Relaxed point defects in Hf2Zr7N18Li12Mg3 (Cm)

Each is one defect in a periodic cell, named by the atoms that it adds and removes. Nearby atoms may have rearranged, and its site needn't be the most stable one. Unless it was free, the lattice is the bulk crystal's, which may come from another functional.

One N vacancy (Hf6Li36Mg9N53Zr21), relaxed in r2SCAN:
125
Lattice="8.5262 -4.9279 0.1236 8.5262 4.9279 0.1236 17.2612 0 16.5714" pbc="T T T"
Zr 11.382 -3.284 0.199
Zr 8.544 -1.653 0.175
Hf 5.648 0 0.171
Zr 8.544 1.653 0.175
Zr 11.382 3.284 0.199
Zr 14.229 -1.653 0.267
Hf 11.328 0 0.283
Hf 17.022 0 0.334
Zr 14.229 1.653 0.267
N 1.786 0 1.241
N 7.604 -3.235 1.297
N 4.762 -1.688 1.252
N 10.447 -1.694 1.34
N 7.469 0 1.326
N 4.762 1.688 1.252
N 10.447 1.694 1.34
N 7.604 3.235 1.297
N 13.158 0 1.415
Li 9.44 -3.19 2.222
Li 6.596 -1.734 2.184
Li 6.596 1.734 2.184
Li 9.44 3.19 2.222
Li 12.278 -1.75 2.267
Li 12.278 1.75 2.267
Mg 7.835 0 3.323
Li 10.431 -1.48 3.433
Mg 13.514 0 3.41
Li 10.431 1.48 3.433
Li 13.273 -3.451 3.474
Li 16.114 -1.478 3.513
Mg 19.203 0 3.487
Li 16.114 1.478 3.513
Li 13.273 3.451 3.474
N 15.271 -3.324 4.419
N 12.429 -1.605 4.381
N 12.429 1.605 4.381
N 15.271 3.324 4.419
N 18.115 -1.603 4.463
N 9.557 0 4.465
N 15.239 0 4.549
N 18.115 1.603 4.463
N 20.923 0 4.632
Zr 17.156 -3.277 5.737
Zr 14.313 -1.65 5.698
Hf 11.418 0 5.688
Zr 14.313 1.65 5.698
Zr 17.156 3.277 5.737
Zr 19.997 -1.648 5.783
Hf 17.103 0 5.774
Zr 19.997 1.648 5.783
Hf 22.788 0 5.852
N 13.373 -3.237 6.814
N 10.528 -1.692 6.772
N 7.554 0 6.763
N 10.528 1.692 6.772
N 13.373 3.237 6.814
N 16.214 -1.692 6.854
N 13.237 0 6.853
N 18.921 0 6.942
N 16.214 1.692 6.854
Li 15.21 -3.184 7.737
Li 12.359 -1.747 7.702
Li 12.359 1.747 7.702
Li 15.21 3.184 7.737
Li 18.045 -1.741 7.787
Li 18.045 1.741 7.787
Mg 13.585 0 8.854
Li 19.015 -3.485 8.972
Li 16.183 -1.485 8.954
Li 21.899 -1.45 9.019
Mg 19.238 0 8.963
Mg 24.934 0 9.015
Li 21.899 1.45 9.019
Li 16.183 1.485 8.954
Li 19.015 3.485 8.972
N 21.014 -3.308 9.917
N 18.182 -1.617 9.91
N 18.182 1.617 9.91
N 21.014 3.308 9.917
N 23.871 -1.622 9.969
N 15.317 0 9.984
N 23.871 1.622 9.969
N 20.964 0 10.092
N 26.662 0 10.146
Zr 20.115 -1.753 11.134
Zr 20.115 1.753 11.134
Zr 17.212 -3.275 11.153
Zr 17.113 0 11.218
Zr 17.212 3.275 11.153
Zr 22.923 -3.28 11.292
Zr 22.839 0 11.327
Zr 22.923 3.28 11.292
Zr 28.516 0 11.428
N 16.289 -1.692 12.325
N 13.335 0 12.31
N 16.289 1.692 12.325
N 19.143 -3.226 12.362
N 21.961 -1.71 12.391
N 21.961 1.71 12.391
N 19.143 3.226 12.362
N 24.692 0 12.468
Li 20.956 -3.17 13.286
Li 18.055 -1.9 13.308
Li 23.803 -1.735 13.327
Li 23.803 1.735 13.327
Li 18.055 1.9 13.308
Li 20.956 3.17 13.286
Mg 19.309 0 14.286
Li 24.757 -3.485 14.519
Li 21.935 -1.471 14.482
Mg 25.025 0 14.465
Li 21.935 1.471 14.482
Li 24.757 3.485 14.519
Li 27.666 -1.444 14.592
Mg 30.683 0 14.561
Li 27.666 1.444 14.592
N 23.927 -1.605 15.431
N 23.927 1.605 15.431
N 26.763 -3.318 15.475
N 29.607 -1.606 15.516
N 21.042 0 15.503
N 29.607 1.606 15.516
N 26.763 3.318 15.475
N 26.744 0 15.607
N 32.414 0 15.688
